Relaxed surfaces of RbPbF3 (R3c)

Miller indices refer to the conventional cell with roughly a = 6.7 Å, c = 15.3 Å. A slab's termination, or an adsorbate's site, needn't be the most stable one. Unless it was free, the lattice is the bulk crystal's, which may come from another functional.

A (01-12) slab (18 F, 6 Pb and 6 Rb atoms), relaxed in r2SCAN+rVV10 with the first 10 atoms held:
30
Lattice="6.3578 0 0 0 6.7658 0 0 0 27.601" pbc="T T F"
F 1.331 1.099 12.573
F 4.51 2.284 12.573
Pb 3.355 0 12.717
Pb 0.176 3.383 12.717
F 1.998 5.041 13.429
F 5.177 5.108 13.429
F 3.167 0.626 14.93
F 6.346 2.757 14.93
Rb 0.388 0 15.028
Rb 3.567 3.383 15.028
Pb 3.087 0.03 8.028
Pb 6.266 3.353 8.028
F 1.514 5.005 8.341
F 4.693 5.144 8.341
F 4.689 1.616 8.747
F 1.51 1.767 8.747
F 6.149 3.695 10.191
F 2.97 6.454 10.191
Rb 3.185 3.474 10.272
Rb 0.006 6.675 10.272
F 4.94 4.505 17.232
F 1.761 5.644 17.232
Pb 3.785 0.018 17.395
Pb 0.606 3.365 17.395
F 2.393 1.719 18.123
F 5.572 1.663 18.123
Rb 3.947 3.491 19.578
F 0.446 3.935 19.579
F 3.625 6.213 19.579
Rb 0.768 6.658 19.578

A (11-20) slab (24 F, 8 Pb and 8 Rb atoms), relaxed in r2SCAN+rVV10 with the first 16 atoms held:
40
Lattice="6.3578 0 0 -0.8421 9.246 0 0 0 29.3652" pbc="T T F"
F 2.77 9.174 12.365
Rb 0.033 0.026 12.991
Pb 3.003 2.338 12.991
Rb -0.388 4.649 12.991
Pb 2.582 6.961 12.991
F 3.191 4.551 13.617
F 5.026 2.194 14.09
F 0.76 7.673 14.649
F 3.939 7.673 14.716
F 1.848 2.194 15.276
F 0.012 4.551 15.748
Rb 3.212 0.026 16.374
Pb -0.176 2.338 16.374
Rb 2.791 4.649 16.374
Pb -0.597 6.961 16.374
F -0.409 9.174 17
F 1.846 2.468 8.807
F 3.41 7.145 8.965
Pb 6.099 2.478 9.545
Pb 5.589 7.128 9.578
Rb 3.038 0.182 9.761
F -0.261 4.801 9.861
Rb 2.609 4.796 9.97
F 6.272 0.166 10.206
F 4.288 2.914 11.217
F 0.918 7.199 11.256
F 0.884 2.682 11.441
F 4.511 6.739 11.545
F 1.332 6.739 17.82
F 4.063 2.682 17.924
F 1.109 2.914 18.148
F 4.097 7.199 18.109
F 3.093 0.166 19.159
Rb 5.788 4.796 19.395
F 2.917 4.801 19.504
Rb 6.217 0.182 19.605
Pb 2.92 2.478 19.82
Pb 2.41 7.128 19.787
F 0.231 7.145 20.4
F 5.024 2.468 20.558

A (01-12) slab (18 F, 6 Pb and 6 Rb atoms), relaxed in r2SCAN+rVV10 with the first 10 atoms held:
30
Lattice="6.3578 0 0 0 6.7658 0 0 0 28.2678" pbc="T T F"
F 3.167 0.626 12.573
F 6.346 2.757 12.573
Rb 0.388 0 12.671
Rb 3.567 3.383 12.671
F 4.931 4.481 14.839
F 1.752 5.667 14.839
Pb 3.776 0 14.983
Pb 0.597 3.383 14.983
F 2.419 1.725 15.695
F 5.598 1.658 15.695
F 6.046 3.861 7.988
F 2.867 6.288 7.988
Rb 3.317 3.664 8.161
Rb 0.138 6.484 8.161
F 1.305 1.005 10.189
F 4.484 2.378 10.189
Pb 3.405 0.053 10.304
Pb 0.227 3.33 10.304
F 2.107 4.997 10.858
F 5.286 5.151 10.858
Rb 3.869 3.428 17.345
F 0.593 3.723 17.321
F 3.772 6.426 17.321
Rb 0.69 6.72 17.345
F 2.236 1.718 18.924
F 5.415 1.665 18.924
F 2.251 5.034 19.224
F 5.43 5.115 19.224
Pb 3.818 0.018 19.538
Pb 0.639 3.365 19.538

A (10-14) slab (24 F, 8 Pb and 8 Rb atoms), relaxed in r2SCAN+rVV10 with the first 16 atoms held:
40
Lattice="6.7658 0 0 0 9.2843 0 0 0 27.9773" pbc="T T F"
Pb 3.383 1.768 12.279
Rb 0 4.088 12.278
Pb 3.383 6.41 12.279
Rb 0 8.73 12.278
F 4.009 3.954 12.668
F 2.757 8.596 12.668
F 1.658 2.353 13.696
F 5.108 6.995 13.696
F 4.481 1.441 14.282
F 2.284 6.083 14.282
Pb 0 1.48 15.445
Rb 3.383 3.8 15.444
Pb 0 6.122 15.445
Rb 3.383 8.442 15.444
F 6.14 3.666 15.833
F 0.626 8.308 15.833
F 4.514 1.864 8.528
F 2.252 6.506 8.528
Pb 6.71 2.032 9.08
Pb 0.056 6.674 9.08
Rb 3.491 4.257 9.291
Rb 3.275 8.899 9.291
F 6.247 4.307 9.527
F 0.519 8.949 9.527
F 1.746 2.603 10.596
F 5.02 7.245 10.596
F 5.786 1.763 11.067
F 0.979 6.406 11.067
F 2.03 1.712 16.852
F 4.736 6.354 16.852
F 5.438 1.145 17.275
F 1.328 5.787 17.275
F 3.723 3.839 18.265
F 3.042 8.481 18.265
Rb 6.613 3.713 18.574
Rb 0.153 8.355 18.574
Pb 3.253 1.461 18.726
Pb 3.512 6.104 18.726
F 1.188 1.492 19.546
F 5.578 6.135 19.546

A (12-32) slab (36 F, 12 Pb and 12 Rb atoms), relaxed in r2SCAN+rVV10 with the first 23 atoms held:
60
Lattice="9.2843 0 0 -3.7772 10.0819 0 0 0 29.7718" pbc="T T F"
F 4.531 0.525 12.889
F -2.048 5.548 12.931
F -1.76 8.928 12.985
Pb 2.345 1.101 13.348
Pb 6.987 1.101 13.348
F 3.507 6.31 13.324
F -0.111 0.945 14.069
F 3.218 3.305 14.324
Rb 0.599 8.201 14.41
Rb 5.242 8.201 14.41
F 0.177 4.642 15.013
F 6.948 2.963 15.11
F 2.882 9.665 15.055
F 2.93 0.345 15.448
Pb 2.633 5.218 15.473
Pb 7.275 5.218 15.473
F 4.819 5.062 16.193
F -1.136 7.422 16.448
Rb 0.023 2.237 16.535
Rb 4.665 2.237 16.535
F 5.108 8.759 17.138
F 2.306 3.7 17.18
F 2.594 7.081 17.234
F 2.617 0.657 8.902
F 7.311 0.647 8.984
Pb 7.402 2.895 9.03
Pb 2.677 2.883 9.078
F 5.054 2.793 9.515
F 0.406 2.609 9.638
Rb 4.941 0.159 10.199
F -1.389 5.009 10.215
Rb -3.533 10.047 10.284
F 2.746 4.861 10.718
F 5.282 6.803 11.108
F 2.811 2.175 11.158
F 7.371 2.4 11.199
Pb -1.631 6.948 11.271
Pb 2.984 7.033 11.279
Rb 4.987 3.973 12.114
F 0.634 6.771 12.063
Rb 0.386 3.968 12.161
F 3.739 9.253 12.19
F -1.658 4.515 17.633
Pb -1.703 9.301 17.593
Pb 2.898 9.328 17.613
F 0.489 9.123 18.362
F 7.453 1.614 18.522
Rb 0.236 6.291 18.611
Rb 5.023 6.449 18.61
F 1.842 1.471 18.668
F 4.725 2.588 19.291
F -2.054 7.905 19.376
Pb 2.471 3.239 19.749
F 3.448 8.619 19.684
Pb 7.049 3.321 19.83
F 0.082 3.395 19.913
Rb 0.027 0.332 20.537
Rb 4.848 0.24 20.786
F 2.523 1.664 21.278
F 7.08 1.689 21.319
